Relaxed structures: Fm-3m VH2(110) on F-43m BAs(110)

4 cells of VH2(110) on 3 of BAs(110), with [1-10] along [1-1-2]; the film is strained by −1.0% and −1.0% in the plane and +0.6% along its normal. The learned potential PET-MAD placed the film on the substrate, for up to three pairs of terminations. DFT then relaxed up to 6 Å on each side of the interface, with the rest of the substrate held and the rest of the film rigid, and the same atoms of each slab alone.

The interface (42 As, 42 B, 56 H and 28 V atoms), relaxed in r2SCAN+rVV10:
168
Lattice="3.3803 4.7805 0 -6.7606 4.7805 0 0 0 46.08" pbc="T T F"
As -0.003 1.116 6.501
As -3.384 5.897 6.501
As -0.003 5.897 6.501
B -1.693 2.119 7.027
B -5.073 6.899 7.027
B -1.693 6.899 7.027
As -5.071 3.611 8.342
As -1.69 3.611 8.342
As 1.69 3.611 8.342
B -3.381 4.776 8.327
B -0.001 4.776 8.327
B -3.381 9.556 8.327
As 0.003 1.188 10.028
B -1.688 2.383 10.045
As -3.378 5.969 10.028
As 0.003 5.969 10.028
B -5.068 7.164 10.045
B -1.688 7.164 10.045
B 0 0 11.72
As -5.07 3.585 11.72
As -1.69 3.585 11.72
As 1.69 3.585 11.72
B -3.38 4.78 11.72
B 0 4.78 11.72
As 0 1.195 13.41
B -1.69 2.39 13.41
B 1.69 2.39 13.41
As -3.38 5.976 13.41
As 0 5.976 13.41
B -1.69 7.171 13.41
B 0 0 15.1
As -5.07 3.585 15.1
As -1.69 3.585 15.1
As 1.69 3.585 15.1
B -3.38 4.78 15.1
B 0 4.78 15.1
As 0 1.195 16.791
B -1.69 2.39 16.791
B 1.69 2.39 16.791
As -3.38 5.976 16.791
As 0 5.976 16.791
B -1.69 7.171 16.791
B 0 0 18.481
As -5.07 3.585 18.481
As -1.69 3.585 18.481
As 1.69 3.585 18.481
B -3.38 4.78 18.481
B 0 4.78 18.481
As 0 1.195 20.171
B -1.69 2.39 20.171
B 1.69 2.39 20.171
As -3.38 5.976 20.171
As 0 5.976 20.171
B -1.69 7.171 20.171
B 0 0 21.861
As -5.07 3.585 21.861
As -1.69 3.585 21.861
As 1.69 3.585 21.861
B -3.38 4.78 21.861
B 0 4.78 21.861
As 0 1.195 23.551
B -1.69 2.39 23.551
B 1.69 2.39 23.551
As -3.38 5.976 23.551
As 0 5.976 23.551
B -1.69 7.171 23.551
As -1.698 3.593 25.234
As 1.694 3.588 25.233
B -3.393 4.765 25.242
B 0.006 4.769 25.229
As -1.699 8.35 25.229
B -0.007 0.012 25.254
B -1.691 2.417 26.916
B 1.677 2.405 26.905
As -3.433 5.948 26.946
As 0.032 5.937 26.938
B -1.695 7.062 26.874
As -0.011 1.242 26.95
As -1.786 8.365 28.404
B -6.751 4.777 28.538
B 0.064 4.751 28.6
As 1.83 3.452 28.681
As -1.82 3.553 28.67
B -3.5 4.854 28.729
H -0.22 6.107 30.499
V -3.58 6.657 30.517
H -0.109 2.45 30.638
V -0.103 4.251 30.575
V -5.167 4.421 30.619
H -3.37 4.854 30.551
H -5.302 6.166 30.558
H -1.784 7.29 30.612
V -1.839 1.926 30.688
H 1.571 4.914 30.712
H -3.466 8.485 30.74
H -1.813 3.712 30.828
V -0.978 6.686 32.048
H -0.97 1.316 32.131
V 0.712 1.914 32.136
H -2.688 2.519 32.122
H -4.369 3.712 32.107
H 0.722 3.7 32.123
H -6.059 4.911 32.115
H -0.969 4.903 32.087
H -2.687 6.108 32.051
H -4.354 7.285 32.057
V -2.671 4.316 32.19
V 2.395 4.312 32.164
V -1.825 1.923 33.581
H -0.132 2.52 33.598
H -1.817 3.708 33.617
V -5.214 4.298 33.586
V -0.132 4.317 33.579
H -3.534 4.913 33.621
H 1.55 4.913 33.611
H -5.21 6.099 33.602
H -0.147 6.113 33.578
V -3.519 6.697 33.555
H -1.811 7.283 33.56
H -3.513 8.483 33.601
H -0.982 1.335 35.07
V 0.714 1.929 35.069
H -2.661 2.523 35.07
H -4.362 3.726 35.07
H 0.708 3.726 35.07
V -2.666 4.32 35.069
V 2.405 4.32 35.069
H -6.041 4.913 35.07
H -0.971 4.913 35.07
H -2.672 6.116 35.07
V -0.976 6.71 35.069
H -4.351 7.303 35.07
V -1.835 1.913 36.523
V -5.215 4.303 36.523
V -0.144 4.303 36.523
V -3.525 6.693 36.523
H -0.115 2.502 36.553
H -1.85 3.729 36.554
H -3.496 4.893 36.553
H 1.575 4.893 36.553
H -5.231 6.119 36.554
H -0.16 6.119 36.554
H -1.805 7.283 36.553
H -3.541 8.509 36.554
H -0.93 1.287 37.954
H -2.725 2.556 37.953
H -4.311 3.677 37.954
H 0.76 3.677 37.954
H -6.105 4.947 37.953
H -1.034 4.947 37.953
H -2.621 6.067 37.954
H -4.415 7.337 37.953
V 0.716 1.934 38.128
V -2.664 4.324 38.128
V 2.406 4.324 38.128
V -0.974 6.714 38.128
V -2.023 1.644 39.206
V -5.404 4.035 39.206
V -0.333 4.035 39.206
V -3.714 6.425 39.206
H -0.276 2.299 39.638
H -1.986 3.507 39.644
H -3.656 4.689 39.638
H 1.414 4.689 39.638
H -5.367 5.897 39.644
H -0.296 5.897 39.644
H -1.966 7.079 39.638
H -3.677 8.288 39.644

The strained slab of Fm-3m VH2(110) alone (56 H and 28 V atoms), relaxed in r2SCAN+rVV10:
84
Lattice="3.3803 4.7805 0 -6.7606 4.7805 0 0 0 22.4" pbc="T T F"
H -3.575 4.84 6.558
H -5.262 6.033 6.559
H -1.885 7.23 6.56
H -3.572 8.422 6.56
H -0.193 2.483 6.676
H -1.851 3.655 6.676
H 1.497 4.873 6.677
H -0.161 6.046 6.676
V -5.265 4.24 6.91
V -3.575 6.629 6.91
V -1.869 1.872 7.14
V -0.179 4.261 7.139
V 0.719 1.842 8.163
V 2.409 4.233 8.163
V -2.758 4.301 8.163
V -1.068 6.691 8.163
H -4.414 3.675 8.265
H -6.08 4.853 8.266
H -2.724 6.065 8.265
H -4.39 7.243 8.266
H -0.909 1.202 8.357
H -2.82 2.553 8.358
H 0.781 3.592 8.357
H -1.129 4.943 8.358
V -1.863 1.879 9.707
H -0.126 2.445 9.713
H -1.908 3.704 9.713
V -5.251 4.258 9.744
V -0.172 4.269 9.707
H -3.541 4.848 9.715
H 1.564 4.835 9.714
H -5.264 6.067 9.715
H -0.218 6.095 9.713
V -3.561 6.648 9.744
H -1.851 7.239 9.715
H -3.574 8.457 9.715
H -1.017 1.295 11.225
V 0.68 1.889 11.224
H -2.696 2.482 11.225
H -4.397 3.685 11.225
H 0.673 3.685 11.225
V -2.701 4.279 11.224
V 2.37 4.279 11.224
H -6.076 4.872 11.225
H -1.006 4.872 11.225
H -2.707 6.075 11.225
V -1.011 6.669 11.224
H -4.386 7.263 11.225
V -1.869 1.872 12.678
H -0.15 2.462 12.708
H -1.885 3.688 12.709
V -5.25 4.262 12.678
V -0.179 4.262 12.678
H -3.53 4.852 12.708
H 1.54 4.852 12.708
H -5.265 6.078 12.709
H -0.195 6.078 12.709
V -3.56 6.652 12.678
H -1.84 7.242 12.708
H -3.575 8.468 12.709
H -0.965 1.246 14.109
H -2.759 2.515 14.108
H -4.346 3.636 14.109
H 0.725 3.636 14.109
H -6.14 4.906 14.108
H -1.069 4.906 14.108
H -2.655 6.027 14.109
H -4.449 7.296 14.108
V 0.681 1.893 14.283
V -2.699 4.283 14.283
V 2.371 4.283 14.283
V -1.009 6.673 14.283
V -2.058 1.603 15.361
V -5.439 3.994 15.361
V -0.368 3.994 15.361
V -3.748 6.384 15.361
H -0.311 2.258 15.793
H -2.021 3.466 15.799
H -3.691 4.648 15.793
H 1.379 4.648 15.793
H -5.402 5.856 15.799
H -0.331 5.856 15.799
H -2.001 7.038 15.793
H -3.711 8.247 15.799
